Relaxed structures: amorphous H50B20N18C12 at 2.376 g/cm³

A learned potential made each cell by melting and quenching, and DFT then relaxed it at 0 K.

A cell of the glass, at a fixed density (B31C18H77N28), relaxed in r2SCAN+rVV10:
154
Lattice="8.9363 0 0 0 8.9363 0 0 0 8.9363" pbc="T T T"
H 6.625 3.853 0.064
H 3.937 4.62 0.052
H 6.088 5.472 0.114
N 6.859 8.828 0.138
H 3.364 2.858 0.169
N 8.798 1.229 0.263
H 4.127 1.263 0.313
H 8.134 1.971 0.319
H 8.295 5.063 0.288
B 1.244 7.731 0.382
N 2.426 8.737 0.414
B 6.076 1.098 0.514
B 3.94 8.192 0.476
N 4.473 3.93 0.576
H 2.526 5.988 0.703
B 2.271 1.255 0.843
C 8.566 4.12 0.762
N 4.725 0.588 0.899
H 7.082 8.138 0.888
H 5.488 7.058 1.002
H 1.715 4.145 1.109
H 4.088 6.16 1.15
C 0.802 1.443 1.287
B 7.104 3.653 1.273
H 4.959 4.441 1.318
H 0.597 7.815 1.341
H 8.522 6.461 1.407
C 4.496 7.118 1.439
N 6.635 2.18 1.647
H 0.619 2.431 1.645
C 0.81 4.405 1.645
N 7.613 6.83 1.626
H 3.236 2.691 1.848
H 0.907 5.446 1.898
H 4.875 2.984 2.05
H 7.329 1.564 2.122
N 3.039 1.736 2.119
N 6.424 4.604 2.203
B 4.387 1.018 2.331
B 6.674 5.988 2.266
H 2.506 7.316 2.291
H 3.088 4.077 2.367
H 8.742 0.156 2.457
N 0.713 0.611 2.517
C 5.438 2.218 2.529
H 3.946 5.489 2.464
H 1.408 8.81 2.501
H 0.863 3.836 2.553
H 6.161 0.172 2.663
N 7.149 0.149 2.855
H 2.448 1.788 2.937
H 0.893 7.001 2.902
B 7.474 7.662 2.924
N 3.386 4.816 2.973
B 4.654 7.444 2.982
H 8.32 3.443 3.155
C 1.94 7.022 3.157
H 8.376 5.917 3.264
N 6.167 6.948 3.3
H 1.059 2.53 3.448
N 4.201 8.877 3.372
B 6.439 4.103 3.594
B 2.286 5.628 3.707
H 4.075 6.74 3.698
H 8.383 7.542 3.665
B 0.779 1.419 3.826
N 5.642 2.823 3.843
H 2.502 3.1 3.841
H 2.037 7.775 3.918
H 4.689 3.148 4.047
N 7.891 3.885 3.972
B 8.726 5.13 4.001
B 7.347 0.664 4.177
H 6.13 5.128 4.236
B 3.277 0.418 4.344
N 1.119 4.959 4.297
H 6.171 6.686 4.268
N 8.391 1.531 4.483
B 3.766 4.592 4.481
H 5.427 0.172 4.608
C 1.946 0.905 4.749
C 2.855 3.326 4.834
H 3.149 5.691 4.765
B 8.118 2.846 5.016
H 0.477 7.257 4.969
N 6.189 0.683 5.082
H 7.941 6.047 5.128
B 5.886 2.124 5.215
B 5.304 4.985 5.192
H 4.595 7.085 5.226
H 4.019 1.153 5.255
H 0.393 3.19 5.349
B 1.495 3.974 5.258
H 7.781 8.247 5.29
B 3.045 1.913 5.391
H 2.327 6.44 5.542
H 2.834 7.97 5.679
H 4.913 2.247 5.838
C 5.228 6.446 5.826
H 6.213 6.916 5.784
H 0.622 8.695 5.828
C 0.784 7.64 5.931
N 6.941 2.902 5.984
H 4.242 8.563 6.09
B 7.059 8.826 6.069
H 3.463 5.269 6.214
C 2.182 7.273 6.196
B 1.897 1.091 6.311
C 6.204 4.193 6.3
B 7.773 6.224 6.326
H 1.32 5.564 6.395
H 8.656 0.996 6.486
N 1.278 4.585 6.645
H 0.504 2.706 6.656
H 6.545 8.036 6.742
H 4.621 3.132 6.793
H 2.13 0.172 6.985
N 7.812 0.802 7.009
H 3.027 3.392 6.988
H 0.354 4.413 7.024
C 8.868 7.075 6.986
N 1.1 2.067 7.13
C 7.048 5.153 7.096
C 4.399 8.791 7.125
H 5.44 0.07 7.176
N 5.219 3.817 7.239
B 7.196 2.156 7.298
C 3.456 5.436 7.274
H 3.825 0.715 7.39
B 2.53 2.354 7.379
H 4.527 4.689 7.368
H 0.422 6.196 7.37
B 4.828 6.396 7.389
B 2.403 4.375 7.62
B 2.768 6.802 7.596
H 5.213 1.575 7.681
H 7.773 4.569 7.651
H 7.951 2.85 7.854
H 0.631 1.719 8.031
N 4.114 7.672 7.956
C 6.191 5.943 8.093
N 5.956 1.973 8.242
H 6.751 6.827 8.317
N 8.904 7.828 8.253
H 2.413 8.924 8.342
B 8.162 0.178 8.369
H 6.219 8.31 8.481
B 5.513 3.382 8.602
N 2.967 2.017 8.698
H 2.045 4.04 8.663
H 1.152 5.678 8.691
H 0.012 3.521 8.882
C 1.892 6.44 8.894
H 8.355 7.226 8.866

A cell of the glass, at a fixed density (B31C19H77N28), relaxed in r2SCAN+rVV10:
155
Lattice="8.9712 0 0 0 8.9712 0 0 0 8.9712" pbc="T T T"
H 8.115 1.254 0.025
H 1.663 4.976 0.033
H 6.528 0.306 0.091
H 8.225 4.721 0.1
H 5.843 4.476 0.156
H 0.979 3.471 0.383
H 4.035 8.901 0.502
N 8.246 7.12 0.645
B 2.983 8.193 0.741
H 8.415 3.327 0.836
B 0.578 6.712 0.766
H 3.434 1.465 0.879
H 5.61 8.017 0.888
C 8.44 0.979 0.987
B 1.052 1.327 0.98
C 5.193 2.641 0.957
N 5.777 7.012 0.965
H 8.265 8.894 1.019
C 3.694 2.493 1.064
C 5.567 4.106 1.128
H 3.544 4.871 1.094
H 1.058 8.399 1.143
N 1.844 0.019 1.433
H 5.55 0.548 1.543
B 7.153 6.958 1.622
C 4.432 4.886 1.73
H 1.232 2.177 1.787
C 7.956 3.187 1.798
H 2.138 4.673 1.844
B 5.939 1.62 1.905
C 7.518 1.772 1.896
B 4.687 6.429 1.886
N 3.504 7.391 1.857
H 0.477 4.388 2.037
H 8.324 5.42 2.028
B 6.787 4.175 2.077
N 1.128 6.393 2.175
N 7.385 5.635 2.293
H 7.012 8.95 2.269
C 1.293 4.95 2.441
H 3.84 8.159 2.437
H 0.002 0.787 2.473
C 3.304 2.818 2.517
H 2.254 3.056 2.481
H 8.756 3.201 2.523
H 4.982 8.765 2.702
H 0.42 6.757 2.804
B 2.437 6.933 2.797
N 7.093 8.077 2.814
H 7.736 1.567 2.94
B 1.769 0.039 3.006
C 3.996 4.105 2.982
H 6.383 3.836 3.121
H 3.03 5.933 3.092
H 2.093 1.248 3.214
N 0.312 0.323 3.324
H 7.413 5.815 3.279
N 5.111 6.682 3.304
N 5.628 1.587 3.433
B 3.253 1.562 3.535
H 4.925 3.884 3.496
B 5.736 7.993 3.505
H 8.393 4.496 3.596
H 5.649 5.894 3.613
B 4.592 0.514 3.729
H 5.265 2.489 3.694
N 2.248 7.893 3.849
B 8.208 8.381 3.84
H 6.495 1.514 3.945
C 1.635 4.664 3.89
B 3.165 5.02 3.949
H 0.317 1.09 4.006
H 1.365 3.632 4.075
H 7.654 3.154 4.33
H 8.924 6.277 4.384
H 0.927 2.145 4.5
C 7.916 4.18 4.484
H 5.849 4.631 4.549
H 1.086 5.272 4.582
B 4.3 7.016 4.551
N 8.875 7.25 4.635
H 6.887 6.047 4.665
C 4.909 8.392 4.839
C 6.782 5.01 4.924
N 2.946 2.114 5.004
H 2.982 3.134 5
H 6.542 8.739 4.954
H 8.248 1.964 5.053
N 3.803 5.827 5.087
B 1.392 7.761 5.058
N 7.529 8.937 5.089
H 6.057 2.833 5.182
H 8.721 4.214 5.177
B 1.496 1.778 5.492
H 3.673 1.83 5.646
B 7.548 1.313 5.737
N 1.269 0.258 5.826
H 5.28 1.448 5.773
H 0.417 3.27 5.776
H 6.904 7.084 5.834
B 7.948 7.649 5.798
H 5.192 8.765 5.793
C 6.139 2.066 5.944
H 4.897 4.247 5.9
H 6.678 5.043 5.979
B 2.736 5.809 6.025
N 1.786 6.811 6.115
H 8.873 5.198 6.154
H 2.165 0.086 6.259
H 7.58 3.739 6.273
H 3.535 0.128 6.399
N 0.882 2.835 6.559
N 2.603 4.604 6.735
N 5.005 4.043 6.891
H 6.77 6.242 6.883
H 4.272 7.146 7.026
H 5.726 7.832 6.993
B 0.378 0.071 7.11
N 8.244 1.118 7.075
H 4.095 1.597 7.108
N 0.2 5.195 7.118
N 8.693 7.653 7.093
B 6.053 2.941 7.248
B 0.802 6.6 7.224
C 3.566 0.689 7.326
N 7.483 3.557 7.25
B 1.331 4.134 7.274
H 5.295 4.935 7.296
H 6.106 0.579 7.4
B 3.642 3.939 7.417
B 8.627 2.5 7.456
N 4.987 7.545 7.624
H 2.718 7.694 7.616
H 7.543 0.749 7.697
H 2.589 0.923 7.729
H 3.235 2.748 7.755
N 6.933 6.041 7.866
B 7.907 4.85 7.954
H 1.047 0.133 8.077
B 7.746 7.341 8.225
H 6.972 8.172 8.209
B 4.515 8.903 8.256
C 5.795 0.756 8.43
H 4.767 5.631 8.537
B 5.607 6.451 8.523
C 5.851 2.215 8.638
H 8.925 2.606 8.555
H 3.811 4.324 8.644
H 3.415 6.44 8.587
N 1.39 6.622 8.617
C 2.667 7.222 8.574
N 1.66 3.954 8.786
H 1.492 1.667 8.909
H 6.88 2.38 8.945
B 3.025 3.339 8.914

A cell of the glass, at a fixed density (B31C19H79N28), relaxed in r2SCAN+rVV10:
157
Lattice="8.9771 0 0 0 8.9771 0 0 0 8.9771" pbc="T T T"
B 3.856 7.278 0.049
H 2.244 6.284 0.174
H 7.024 8.653 0.249
B 8.676 0.873 0.348
H 0.836 0.673 0.371
H 6.007 5.279 0.383
N 8.004 8.502 0.436
H 5.825 7.608 0.509
H 2.186 8.508 0.516
B 0.517 5.181 0.554
B 0.261 2.952 0.813
H 4.698 3.185 0.793
H 3.474 4.535 0.765
N 1.52 6.235 0.938
H 0.957 8.332 0.948
B 4.409 1.928 0.959
H 8.104 6.539 1.058
B 6.801 2.427 1.191
N 8.187 5.55 1.198
N 8.309 1.912 1.375
H 3.314 2.056 1.376
B 6.702 5.182 1.364
H 4.993 6.522 1.545
N 4.043 6.867 1.508
H 5.843 0.495 1.572
N 0.752 4.059 1.625
H 2.056 5.745 1.641
H 3.544 6.029 1.749
B 1.201 7.489 1.667
C 5.654 1.521 1.823
H 1.767 2.138 1.781
H 1.731 3.915 1.833
H 5.873 8.085 1.814
H 2.056 0.537 1.92
N 6.711 3.755 1.907
B 8.019 8.088 1.918
H 3.895 0.037 1.975
H 3.684 3.143 2.253
H 4.709 4.351 2.311
H 8.93 7.291 2.264
C 1.545 1.319 2.44
H 2.475 5.025 2.426
B 8.946 1.234 2.547
H 7.543 3.766 2.475
B 0.013 5.117 2.499
C 6.586 7.664 2.503
B 3.659 7.988 2.524
H 8.644 8.959 2.479
C 6.365 6.136 2.608
H 6.083 3.656 2.694
C 2.164 7.7 2.8
N 4.103 3.805 2.915
H 0.794 5.894 2.864
H 5.349 5.984 2.94
C 5.283 1.56 3.312
H 4.441 0.908 3.412
H 3.278 1.94 3.385
B 3.082 4.777 3.368
H 2.185 6.804 3.381
H 1.877 8.467 3.454
H 0.478 2.989 3.622
C 2.297 1.671 3.701
N 8.248 4.757 3.723
H 3.562 5.779 3.715
B 5.89 8.129 3.846
H 0.358 8.189 3.788
H 6.041 1.06 3.898
B 7.128 5.711 3.925
N 4.379 7.936 3.929
C 8.376 1.248 3.972
B 4.89 2.998 3.987
H 7.789 6.747 4.039
H 6.71 2.479 4.09
B 1.606 2.95 4.077
H 5.876 3.614 4.116
H 7.759 0.409 4.2
B 8.398 3.528 4.172
H 4.338 6.955 4.189
N 7.67 2.408 4.391
N 2.116 4.218 4.408
H 5.239 5.12 4.376
H 0.252 1.172 4.614
H 1.408 4.938 4.566
H 0.505 5.875 4.622
H 1.566 0.076 4.75
C 0.214 7.849 4.777
C 2.413 0.701 4.856
C 6.052 5.452 4.992
H 2.057 6.692 4.977
N 6.606 8.3 5.028
H 4.056 5.624 5.098
B 7.778 7.395 5.14
C 1.009 6.672 5.155
B 3.599 8.643 5.22
H 5.753 6.422 5.349
N 4.151 3.096 5.36
H 0.44 8.607 5.483
H 4.137 2.102 5.654
B 2.952 4.031 5.668
H 7.171 1.956 5.848
N 4.616 0.452 5.913
H 1.34 2.223 5.876
H 6.746 3.69 5.94
H 8.498 0.927 5.976
N 3.708 5.293 5.978
H 7.836 5.453 5.972
B 5.977 0.103 6.065
C 2.048 1.413 6.128
H 8.423 2.961 6.062
C 6.134 4.536 6.158
H 0.797 4.025 6.32
B 4.702 4.151 6.445
C 8.063 6.415 6.352
N 3.043 7.707 6.351
H 5.683 2.14 6.456
C 0.575 6.394 6.535
N 6.515 1.575 6.555
H 2.857 1.94 6.612
H 2.32 3.731 6.602
C 8.877 3.637 6.747
H 5.243 6.925 6.697
H 4.292 0.697 6.835
B 3.444 6.455 6.805
H 0.993 5.464 6.87
B 8.957 0.641 6.992
H 8.185 4.413 6.973
N 1.427 0.566 7.081
H 6.486 4.972 7.073
H 6.389 8.542 7.149
H 8.218 8.581 7.129
B 2.109 8.277 7.377
B 5.998 7.394 7.461
C 7.403 6.729 7.644
N 0.879 7.32 7.661
N 4.341 3.859 7.837
C 6.948 1.655 7.93
N 8.371 1.517 8.022
B 0.11 2.833 7.998
H 3.522 1.736 8.087
B 8.446 7.775 8.115
N 3.439 6.123 8.199
H 7.361 5.855 8.281
H 1.178 6.658 8.333
H 6.52 0.757 8.354
H 0.655 4.9 8.405
N 4.418 1.486 8.495
H 1.707 1.689 8.488
B 5.068 2.846 8.566
H 2.113 3.354 8.601
B 3.78 4.825 8.626
N 1.4 2.644 8.743
N 6.538 2.765 8.671
N 5.245 7.837 8.693
H 5.093 8.874 8.663
H 3.4 0.279 8.754
N 2.869 8.391 8.752
H 8.406 3.482 8.921

A cell of the glass, at a fixed density (B31C18H77N28), relaxed in r2SCAN+rVV10:
154
Lattice="8.9363 0 0 0 8.9363 0 0 0 8.9363" pbc="T T T"
N 5.176 7.778 0.121
H 7.355 0.253 0.209
N 3.115 4.726 0.272
H 2.242 0.384 0.449
C 5.934 4.669 0.413
H 5.727 6.964 0.358
H 3.683 1.425 0.491
C 5.349 3.23 0.496
B 2.024 5.817 0.582
B 6.222 1.825 0.72
C 1.041 3.236 0.697
H 2.656 3.922 0.731
H 3.973 4.993 0.726
N 2.788 7.156 0.845
B 1.706 8.32 0.758
B 0.169 1.982 0.878
H 5.191 8.42 0.941
B 7.626 7.147 1.013
N 7.742 8.649 0.973
H 5.563 5.372 1.139
H 8.701 8.915 1.105
N 7.623 2.298 1.206
H 7.604 3.308 1.278
C 3.511 1.788 1.503
H 0.659 3.896 1.456
H 8.098 5.021 1.485
B 2.051 2.364 1.636
H 8.676 6.987 1.608
C 4.451 2.981 1.676
N 1.276 5.675 1.848
H 3.848 3.811 1.938
C 5.714 0.811 1.96
N 0.832 1.392 2.142
B 8.848 5.772 2.119
H 5.583 7.028 2.131
C 1.08 8.88 2.126
B 4.237 0.595 2.236
H 7.611 2.043 2.177
B 3.45 7.075 2.16
N 6.585 7.158 2.218
B 6.849 8.673 2.174
H 6.451 4.092 2.327
H 5.066 2.82 2.551
H 2.006 8.725 2.626
H 3.741 4.816 2.729
H 5.221 5.119 2.706
H 0.297 8.385 2.703
H 8.243 3.869 2.777
N 3.739 8.278 2.885
N 2.131 3.121 2.981
H 1.788 4.075 3.007
N 6.154 4.814 2.951
C 3.497 5.803 3.041
B 1.93 5.747 3.133
H 7.537 0.078 3.168
B 6.953 6.191 3.333
B 6.39 0.929 3.366
H 1.362 7.34 3.36
B 1.118 2.164 3.516
H 3.021 3.064 3.464
N 8.374 5.984 3.469
H 2.738 1.088 3.653
B 7.985 3.356 3.776
N 7.08 2.147 3.907
H 1.469 4.999 3.908
H 4.21 2.158 4.014
H 8.776 6.741 3.994
H 1.444 0.252 4.082
N 1.896 1.145 4.223
C 1.845 7.113 4.292
B 3.172 7.959 4.272
H 5.122 8.499 4.278
B 6.126 4.643 4.42
H 6.296 2.457 4.47
N 0.227 2.819 4.547
B 3.178 6.226 4.503
H 5.232 6.494 4.45
H 7.282 4.11 4.605
H 4.181 4.447 4.614
C 5.823 0.28 4.65
C 6.234 6.176 4.675
H 4.029 7.106 4.805
H 7.955 8.387 4.777
B 8.152 1.786 5.003
H 8.44 5.17 5.009
H 4.242 0.343 5.072
N 4.942 3.944 5.083
H 1.165 7.061 5.12
H 6.516 8.546 5.082
C 8.514 0.243 5.239
B 4.467 2.471 5.169
H 1.839 4.329 5.267
H 0.564 8.799 5.263
H 2.589 3.133 5.361
N 3.369 8.892 5.351
H 3.139 5.607 5.505
B 2.464 1.1 5.613
C 5.394 1.328 5.723
B 0.865 3.776 5.655
N 3.125 2.454 5.913
N 8.699 4.723 5.908
H 4.952 4.433 5.997
C 6.571 6.57 6.026
H 6.865 7.595 6.175
H 4.728 0.863 6.423
N 7.681 2.292 6.392
H 7.374 6.026 6.448
H 3.588 8.464 6.358
H 6.874 0.322 6.524
H 6.604 4.249 6.523
H 0.062 5.518 6.476
H 4.61 6.738 6.486
B 7.989 0.74 6.635
H 1.893 7.28 6.555
H 0.653 0.795 6.704
B 7.681 3.835 6.703
N 1.634 0.648 6.787
B 6.454 1.539 6.819
N 5.41 6.183 6.752
H 8.873 6.899 6.864
N 1.169 3.235 7.064
H 5.395 8.366 7.112
H 0.618 2.404 7.216
H 3.654 4.965 7.192
B 2.621 2.974 7.317
B 1.917 8.182 7.319
H 5.505 3.555 7.388
H 1.793 5.656 7.48
H 1.941 1.22 7.591
H 8.308 0.504 7.721
H 4.403 2.317 7.717
H 5.578 6.363 7.714
N 3.331 8.376 7.71
C 3.49 4.152 7.888
H 6.868 7.998 7.922
B 0.106 6.687 8.049
C 5.929 8.51 8.033
H 3.472 0.364 8.1
C 4.708 3.274 8.064
H 3.802 6.335 8.062
H 2.686 2.138 8.176
N 8.08 3.996 8.167
C 6.003 1.053 8.276
H 4.937 1.204 8.314
B 0.699 4.022 8.313
N 1.143 5.553 8.264
H 0.246 8.701 8.314
H 5.49 5.044 8.438
H 7.765 3.1 8.507
N 0.891 7.939 8.456
B 3.766 7.353 8.616
N 7.704 6.402 8.706
H 0.292 1.261 8.888
B 7.366 5.046 8.915

A cell of the glass, at a fixed density (B31C19H77N28), relaxed in r2SCAN+rVV10:
155
Lattice="8.9712 0 0 0 8.9712 0 0 0 8.9712" pbc="T T T"
H 5.679 5.762 0.026
H 5.425 2.274 0.149
C 2.963 1.429 0.188
H 0.435 3.535 0.171
N 7.994 7.538 0.248
H 1.066 7.853 0.32
H 8.097 0.794 0.397
C 4.851 6.27 0.449
B 1.583 1.994 0.567
B 6.715 4.02 0.63
B 8.349 6.09 0.589
H 2.912 7.311 0.591
H 7.606 3.284 0.721
N 4.059 3.896 0.748
N 5.336 8.776 0.8
H 1.097 0.891 0.928
H 3.254 3.354 1.055
H 7.862 7.966 1.168
N 7.274 5.284 1.264
H 3.668 0.04 1.408
C 7.801 1.027 1.396
H 7.717 2.088 1.435
H 1.114 4.135 1.366
B 4.057 5.248 1.391
B 5.15 7.48 1.353
H 5.186 0.495 1.506
H 6.861 0.531 1.468
N 3.171 0.899 1.526
H 1.724 2.666 1.529
B 5.37 3.646 1.504
N 0.479 6.252 1.485
H 6.03 1.787 1.56
H 6.562 5.902 1.614
B 2.814 7.159 1.768
B 1.236 5.111 1.973
H 6.346 7.261 2.035
B 1.799 0.441 2.052
N 5.383 2.305 2.133
H 7.753 4.892 2.06
N 2.717 5.645 2.073
N 1.725 8.02 2.218
H 8.516 3.106 2.351
B 8.621 0.432 2.502
B 3.931 1.821 2.463
C 0.591 7.247 2.521
N 4.18 7.51 2.486
H 3.349 2.857 2.581
N 5.059 4.727 2.594
N 8.34 8.021 2.84
H 0.816 2.104 2.886
H 4.357 6.665 3.026
H 6.294 0.398 3.072
C 0.87 1.074 3.089
H 2.998 5.58 3.057
H 4.371 4.257 3.189
B 6.952 7.517 3.181
H 7.109 1.685 3.265
N 0.434 4.831 3.336
B 8.534 3.545 3.439
H 0.877 6.746 3.448
B 6.143 2.386 3.469
H 2.186 3.388 3.498
H 8.765 5.604 3.455
B 6.175 4.967 3.568
B 4.45 8.501 3.622
N 6.026 8.602 3.684
C 3.947 1.042 3.759
N 6.953 3.701 3.847
N 6.945 6.199 3.869
H 1 0.775 4.108
H 0.984 4.842 4.181
H 2.412 7.861 4.313
H 0.15 8.113 4.271
H 7.781 1.14 4.37
C 1.912 2.887 4.426
B 2.658 1.472 4.464
C 5.104 1.726 4.505
C 0.4 2.948 4.634
N 3.613 5.686 4.593
H 4.172 7.891 4.577
H 2.927 4.954 4.657
H 3.16 6.593 4.657
H 5.513 4.848 4.769
H 4.34 3.598 4.916
B 5.951 0.48 5.002
H 0.091 2.046 5.106
H 1.542 5.93 5.065
H 2.413 3.546 5.155
B 7.456 6.099 5.166
H 5.362 7.327 5.187
N 0.526 8.143 5.243
N 7.438 0.802 5.27
B 6.813 3.813 5.32
H 0.227 3.735 5.35
B 2.057 8.228 5.383
C 4.687 2.754 5.513
B 4.712 5.431 5.522
N 2.406 0.685 5.675
H 7.444 1.622 5.879
N 7.52 4.914 5.941
B 8.268 8.738 5.917
N 5.351 6.679 5.992
B 0.16 6.919 5.954
N 5.97 3.032 6.093
C 1.395 6.014 6.141
N 7.712 7.275 6.105
H 1.591 1.055 6.153
B 5.108 0.054 6.334
H 4.139 8.389 6.261
H 4.584 4.743 6.479
H 3.056 5.05 6.46
H 4.563 7.128 6.479
C 2.305 7.179 6.521
C 3.6 2.606 6.659
B 2.146 3.291 6.68
H 3.267 6.741 6.677
B 3.426 1.052 6.788
H 4.76 1.111 6.767
H 0.521 1.653 6.845
H 0.023 3.26 6.775
C 2.074 4.846 6.819
B 6.456 7.089 6.919
H 8.489 0.197 6.988
H 6.965 0.046 7.217
C 0.815 2.649 7.171
H 7.624 2.307 7.279
B 6.505 2.682 7.442
B 7.389 5.012 7.39
N 6.104 8.501 7.436
H 4.134 2.972 7.523
H 2.06 7.5 7.509
H 0.321 5.75 7.624
H 0.404 7.598 7.705
H 5.54 4.409 7.826
H 6.609 6.224 7.759
H 1.889 0.14 7.938
C 2.915 0.413 8.106
N 6.478 4.113 8.105
N 8.576 5.356 8.211
C 2.263 5.135 8.279
N 5.834 1.746 8.383
H 3.273 5.447 8.403
H 3.434 8.471 8.372
H 0.193 0.172 8.482
H 8.961 4.424 8.46
B 5.701 0.375 8.573
C 0.546 2.593 8.617
H 4.308 6.679 8.573
C 0.242 8.085 8.642
H 8.536 2.171 8.701
H 4.065 3.919 8.714
H 1.699 5.955 8.691
H 7.157 7.738 8.694
H 3.771 2.075 8.939
H 2.065 4.285 8.901

A cell of the glass, at a fixed density (B31C19H79N28), relaxed in r2SCAN+rVV10:
157
Lattice="8.9771 0 0 0 8.9771 0 0 0 8.9771" pbc="T T T"
H 4.848 2.397 0.106
H 8.072 2.41 0.056
C 7.251 4.946 0.128
N 0.803 5.417 0.115
N 5.434 0.461 0.178
B 2.475 2.305 0.244
H 0.862 4.411 0.156
H 3.583 8.961 0.219
H 5.526 3.896 0.254
H 8.905 0.917 0.423
H 4.226 5.861 0.427
N 7.319 1.887 0.47
H 7.46 3.982 0.531
B 1.641 0.054 0.635
H 2.499 4.388 0.684
B 8.45 5.79 0.668
H 1.676 7.083 0.744
N 8.104 7.281 0.651
N 5.187 3.098 0.759
H 6.517 5.513 0.759
H 4.526 7.441 0.807
H 7.104 7.382 0.842
H 2.719 5.794 0.933
H 0.173 3.2 1.078
N 2.657 3.509 1.135
C 1.687 6.066 1.065
N 2.146 1.261 1.273
H 8.502 7.701 1.49
B 6.351 2.619 1.584
B 4.041 3.486 1.644
H 1.152 8.331 1.589
B 5.437 0.227 1.713
H 1.25 1.553 1.701
H 7.818 8.956 1.719
B 7.677 1.116 1.829
H 6.007 8.193 1.838
H 3.531 8.485 1.87
H 4.104 2.158 2.02
N 8.593 5.503 2.142
H 3.071 7.012 2.101
C 0.267 3.08 2.159
N 5.906 6.184 2.237
N 6.224 1.321 2.347
B 3.208 1.377 2.349
H 4.984 6.628 2.34
N 4.09 0.121 2.439
N 8.832 1.71 2.414
B 1.793 3.427 2.44
B 5.694 4.845 2.526
B 1.064 5.868 2.492
H 6.611 6.826 2.536
C 6.761 3.768 2.591
N 4.316 4.461 2.589
H 8.035 6.183 2.615
B 8.272 4.155 2.718
B 1.207 8.531 2.919
N 3.494 6.786 2.979
H 2.326 8.677 3.099
N 1.815 4.72 3.218
H 6.158 1.289 3.348
N 2.527 2.302 3.33
H 7.885 7.96 3.28
C 0.459 0.851 3.42
B 3.321 5.343 3.358
N 0.884 7.124 3.384
H 6.353 3.346 3.484
B 4.266 7.953 3.6
H 5.449 7.797 3.659
H 3.223 2.85 3.817
H 8.577 4.438 3.923
H 7.121 5.677 3.857
H 7.337 2.477 4.039
H 1.695 7.024 3.993
H 8.642 0.578 4.1
H 4.748 2.296 4.125
B 8.528 7.394 4.145
H 6.998 8.876 4.227
B 1.491 1.693 4.268
H 4.876 3.866 4.32
B 0.925 4.266 4.401
H 3.582 5.244 4.48
H 4.393 0.72 4.61
N 7.437 6.331 4.558
H 6.636 6.963 4.641
N 0.727 2.882 4.808
N 4.739 1.654 4.898
H 0.63 6.136 4.914
N 7.226 2.432 5.045
H 2.692 8.175 5.024
H 2.053 1.032 5.105
H 5.225 5.288 5.104
C 3.771 8.068 5.084
H 2.539 3.316 5.224
H 7.517 4.43 5.215
H 4.012 7 5.159
C 6.726 0.046 5.259
C 5.238 4.217 5.262
H 2.543 6.63 5.303
H 0.979 8.447 5.449
B 6.177 1.4 5.52
B 8.65 2.26 5.498
C 0.975 5.344 5.518
C 8.958 8.023 5.537
H 6.059 8.225 5.527
B 6.65 3.695 5.671
B 7.556 5.528 5.817
H 3.08 5.233 6.049
C 2.26 5.9 6.009
B 3.963 2.034 6.127
N 2.962 3.124 6.118
B 7.966 0.058 6.213
H 0.074 7.172 6.164
H 1.103 3.589 6.448
B 4.319 3.768 6.413
N 8.776 1.308 6.517
C 8.896 5.268 6.514
B 4.159 8.413 6.539
H 5.556 6.149 6.622
H 6.079 1.5 6.714
H 1.747 0.136 6.793
H 4.853 2.686 6.817
C 6.573 5.974 6.933
N 3.899 0.887 7.014
H 5.185 8.036 6.959
C 1.92 3.419 7.082
H 8.869 4.342 7.058
H 1.444 7.312 7.104
C 6.865 3.55 7.209
H 0.024 5.983 7.298
N 2.135 6.59 7.302
B 2.776 0.074 7.395
H 7.8 3.056 7.44
H 7.016 6.843 7.364
H 3.788 5.471 7.533
H 6.547 8.194 7.541
B 0.738 1.213 7.55
H 2.162 4.342 7.568
H 6.152 2.924 7.71
C 4.237 4.531 7.718
H 0.09 7.404 7.742
N 7.331 8.805 7.734
H 4.489 1.03 7.836
C 6.836 4.857 7.804
B 3.298 7.391 7.926
H 1.562 5.958 7.994
C 1.468 2.447 8.073
H 5.176 4.828 8.129
B 8.505 8.131 8.435
H 0.56 2.945 8.462
H 3.686 4.03 8.471
H 5.422 6.717 8.517
B 6.696 0.827 8.637
H 3.507 2.036 8.729
H 5.22 8.551 8.725
N 0.437 0.309 8.765
N 2.752 8.55 8.786
C 4.426 6.805 8.927
